Relaxed crystal structures

K2Hg3Sn2S8 (Aea2), relaxed in r2SCAN+rVV10:
{"group": "Aea2", "cell": {"a": 19.6, "b": 9.955, "c": 8.324}, "sites": [["K", "8b", 0.1202, 0.2129, 0], ["Hg", "4a", 0, 0, 0.3499], ["Hg", "8b", 0.2448, 0.4647, 0.184], ["Sn", "8b", 0.1315, 0.2189, 0.5019], ["S", "8b", 0.0276, 0.2308, 0.3434], ["S", "8b", 0.124, 0.0162, 0.6608], ["S", "8b", 0.1331, 0.4212, 0.6616], ["S", "8b", 0.2309, 0.2157, 0.3434]]}

K4Li2Cd2S5 (I-4m2), relaxed in r2SCAN+rVV10:
{"group": "I-4m2", "cell": {"a": 4.253, "c": 34.009}, "sites": [["S", "2a", 0, 0, 0], ["Cd", "4f", 0, 0.5, 0.0406], ["S", "4e", 0, 0, 0.4145], ["K", "4e", 0, 0, 0.1145], ["K", "4e", 0, 0, 0.3198], ["S", "4e", 0, 0, 0.2112], ["Li", "2c", 0, 0.5, 0.25], ["Li", "2d", 0, 0.5, 0.75]]}

K4Li2Hg2S5 (Imm2), relaxed in r2SCAN+rVV10:
{"group": "Imm2", "cell": {"a": 4.436, "b": 36.512, "c": 4.299}, "sites": [["S", "2a", 0, 0, 0.675], ["Hg", "4d", 0, 0.0498, 0.3349], ["S", "4d", 0, 0.1038, 0.0521], ["K", "4d", 0, 0.3781, 0.0676], ["K", "4d", 0, 0.1883, 0.0886], ["S", "4d", 0, 0.2852, 0.0887], ["Li", "4d", 0, 0.2504, 0.5887]]}

K4Li2HgS4 (I4/mmm), relaxed in r2SCAN+rVV10:
{"group": "I4/mmm", "cell": {"a": 4.394, "c": 30.235}, "sites": [["Hg", "2a", 0, 0, 0], ["S", "4e", 0, 0, 0.0761], ["K", "4e", 0, 0, 0.4065], ["K", "4e", 0, 0, 0.1766], ["S", "4e", 0, 0, 0.2922], ["Li", "4d", 0, 0.5, 0.25]]}

K4Li2Hg2S5 (Fmm2), relaxed in r2SCAN+rVV10:
{"group": "Fmm2", "cell": {"a": 6.101, "b": 36.266, "c": 6.209}, "sites": [["K", "8c", 0, 0.1213, 0], ["K", "8c", 0, 0.1875, 0.4855], ["Li", "8b", 0.25, 0.25, 0.2356], ["Hg", "8c", 0, 0.0478, 0.3275], ["S", "4a", 0, 0, 0.0736], ["S", "8c", 0, 0.1022, 0.5202], ["S", "8c", 0, 0.2145, 0.9855]]}

K4Li6Cd2S7 (I-4m2), relaxed in r2SCAN+rVV10:
{"group": "I-4m2", "cell": {"a": 4.196, "c": 45.27}, "sites": [["S", "2a", 0, 0, 0], ["Cd", "4f", 0, 0.5, 0.0314], ["S", "4e", 0, 0, 0.4348], ["Li", "4f", 0, 0.5, 0.0961], ["Li", "4f", 0, 0.5, 0.9087], ["S", "4e", 0, 0, 0.124], ["K", "4e", 0, 0, 0.3518], ["K", "4e", 0, 0, 0.1964], ["S", "4e", 0, 0, 0.2796], ["Li", "2c", 0, 0.5, 0.25], ["Li", "2d", 0, 0.5, 0.75]]}

K8Li8Cd3S11 (I-4m2), relaxed in r2SCAN+rVV10:
{"group": "I-4m2", "cell": {"a": 4.231, "c": 73.362}, "sites": [["Cd", "2a", 0, 0, 0], ["S", "4f", 0, 0.5, 0.0192], ["Cd", "4e", 0, 0, 0.4618], ["S", "4f", 0, 0.5, 0.9408], ["K", "4f", 0, 0.5, 0.0727], ["K", "4f", 0, 0.5, 0.8968], ["S", "4f", 0, 0.5, 0.1176], ["Li", "4e", 0, 0, 0.1357], ["Li", "4e", 0, 0, 0.3643], ["S", "4f", 0, 0.5, 0.8463], ["K", "4f", 0, 0.5, 0.1684], ["K", "4f", 0, 0.5, 0.8019], ["S", "4f", 0, 0.5, 0.2129], ["Li", "4e", 0, 0, 0.2314], ["Li", "4e", 0, 0, 0.2686], ["S", "2d", 0, 0.5, 0.75]]}

K4Li2HgS4 (C2/m), relaxed in r2SCAN+rVV10:
{"group": "A2/m", "cell": {"a": 4.369, "b": 4.409, "c": 29.932, "beta": 86.41}, "sites": [["Hg", "2a", 0, 0, 0], ["S", "4i", 0.8017, 0, 0.0732], ["K", "4i", 0.3016, 0, 0.5922], ["K", "4i", 0.782, 0, 0.1754], ["S", "4i", 0.2685, 0, 0.7072], ["Li", "4i", 0.2499, 0, 0.2502]]}

K8Li8Cd3S11 (P3m1), relaxed in r2SCAN+rVV10:
{"group": "P3m1", "cell": {"a": 4.168, "c": 45.147}, "sites": [["K", "1a", 0, 0, 0], ["S", "1b", "1/3", "2/3", 0.0513], ["Li", "1c", "2/3", "1/3", 0.0511], ["K", "1a", 0, 0, 0.0998], ["S", "1c", "2/3", "1/3", 0.1497], ["Li", "1b", "1/3", "2/3", 0.1489], ["K", "1a", 0, 0, 0.1983], ["S", "1b", "1/3", "2/3", 0.2451], ["Cd", "1c", "2/3", "1/3", 0.2659], ["Li", "1b", "1/3", "2/3", 0.3099], ["S", "1c", "2/3", "1/3", 0.321], ["K", "1a", 0, 0, 0.3664], ["S", "1b", "1/3", "2/3", 0.4165], ["Li", "1c", "2/3", "1/3", 0.4159], ["K", "1a", 0, 0, 0.4651], ["S", "1c", "2/3", "1/3", 0.512], ["Cd", "1b", "1/3", "2/3", 0.5328], ["Li", "1c", "2/3", "1/3", 0.5768], ["S", "1b", "1/3", "2/3", 0.5879], ["K", "1a", 0, 0, 0.6333], ["S", "1c", "2/3", "1/3", 0.6834], ["Li", "1b", "1/3", "2/3", 0.6828], ["K", "1a", 0, 0, 0.732], ["S", "1b", "1/3", "2/3", 0.7789], ["Cd", "1c", "2/3", "1/3", 0.7996], ["Li", "1b", "1/3", "2/3", 0.8437], ["S", "1c", "2/3", "1/3", 0.8547], ["K", "1a", 0, 0, 0.9001], ["S", "1b", "1/3", "2/3", 0.9503], ["Li", "1c", "2/3", "1/3", 0.9493]]}

K8Li8Cd3S11 (R3m), relaxed in r2SCAN+rVV10:
{"group": "R3m", "cell": {"a": 4.165, "c": 135.428}, "sites": [["K", "3a", 0, 0, 0.0004], ["S", "3a", 0, 0, 0.6836], ["Li", "3a", 0, 0, 0.3501], ["K", "3a", 0, 0, 0.0332], ["S", "3a", 0, 0, 0.3831], ["Li", "3a", 0, 0, 0.7162], ["K", "3a", 0, 0, 0.066], ["S", "3a", 0, 0, 0.7483], ["Cd", "3a", 0, 0, 0.4219], ["Li", "3a", 0, 0, 0.77], ["S", "3a", 0, 0, 0.4403], ["K", "3a", 0, 0, 0.1222], ["S", "3a", 0, 0, 0.8055], ["Li", "3a", 0, 0, 0.472], ["K", "3a", 0, 0, 0.1551], ["S", "3a", 0, 0, 0.504], ["Cd", "3a", 0, 0, 0.8443], ["Li", "3a", 0, 0, 0.5257], ["S", "3a", 0, 0, 0.8626], ["K", "3a", 0, 0, 0.2112], ["S", "3a", 0, 0, 0.5612], ["Li", "3a", 0, 0, 0.8943], ["K", "3a", 0, 0, 0.2441], ["S", "3a", 0, 0, 0.9264], ["Cd", "3a", 0, 0, 0.6002], ["S", "3a", 0, 0, 0.6188], ["Li", "3a", 0, 0, 0.2829], ["K", "3a", 0, 0, 0.9675], ["S", "3a", 0, 0, 0.3175], ["Li", "3a", 0, 0, 0.6507]]}

KLiCdS2 (R3m), relaxed in r2SCAN+rVV10:
{"group": "R3m", "cell": {"a": 4.159, "c": 137.879}, "sites": [["K", "3a", 0, 0, 0], ["K", "3a", 0, 0, 0.0551], ["K", "3a", 0, 0, 0.1103], ["K", "3a", 0, 0, 0.1655], ["K", "3a", 0, 0, 0.2207], ["K", "3a", 0, 0, 0.9676], ["Li", "3a", 0, 0, 0.3699], ["Li", "3a", 0, 0, 0.4251], ["Li", "3a", 0, 0, 0.4803], ["Li", "3a", 0, 0, 0.5355], ["Li", "3a", 0, 0, 0.6167], ["Li", "3a", 0, 0, 0.3172], ["Cd", "3a", 0, 0, 0.6889], ["Cd", "3a", 0, 0, 0.7441], ["Cd", "3a", 0, 0, 0.7993], ["Cd", "3a", 0, 0, 0.8545], ["Cd", "3a", 0, 0, 0.9096], ["Cd", "3a", 0, 0, 0.2675], ["S", "3a", 0, 0, 0.3488], ["S", "3a", 0, 0, 0.404], ["S", "3a", 0, 0, 0.4592], ["S", "3a", 0, 0, 0.5143], ["S", "3a", 0, 0, 0.5696], ["S", "3a", 0, 0, 0.707], ["S", "3a", 0, 0, 0.7621], ["S", "3a", 0, 0, 0.8173], ["S", "3a", 0, 0, 0.8725], ["S", "3a", 0, 0, 0.928], ["S", "3a", 0, 0, 0.2859], ["S", "3a", 0, 0, 0.6508]]}

KLiCdS2 (P2/m), relaxed in r2SCAN+rVV10:
{"group": "P2/m", "cell": {"a": 7.267, "b": 4.191, "c": 7.492, "beta": 90.46}, "sites": [["K", "1a", 0, 0, 0], ["K", "1e", 0.5, 0.5, 0], ["Cd", "2n", 0.171, 0.5, 0.3713], ["Li", "2m", 0.6676, 0, 0.3748], ["S", "2m", 0.343, 0, 0.2788], ["S", "2n", 0.8298, 0.5, 0.2808]]}

KLiCdS2 (I-4m2), relaxed in r2SCAN+rVV10:
{"group": "I-4m2", "cell": {"a": 4.116, "c": 13.415}, "sites": [["K", "2a", 0, 0, 0], ["Li", "2c", 0, 0.5, 0.25], ["Cd", "2d", 0, 0.5, 0.75], ["S", "4e", 0, 0, 0.3598]]}
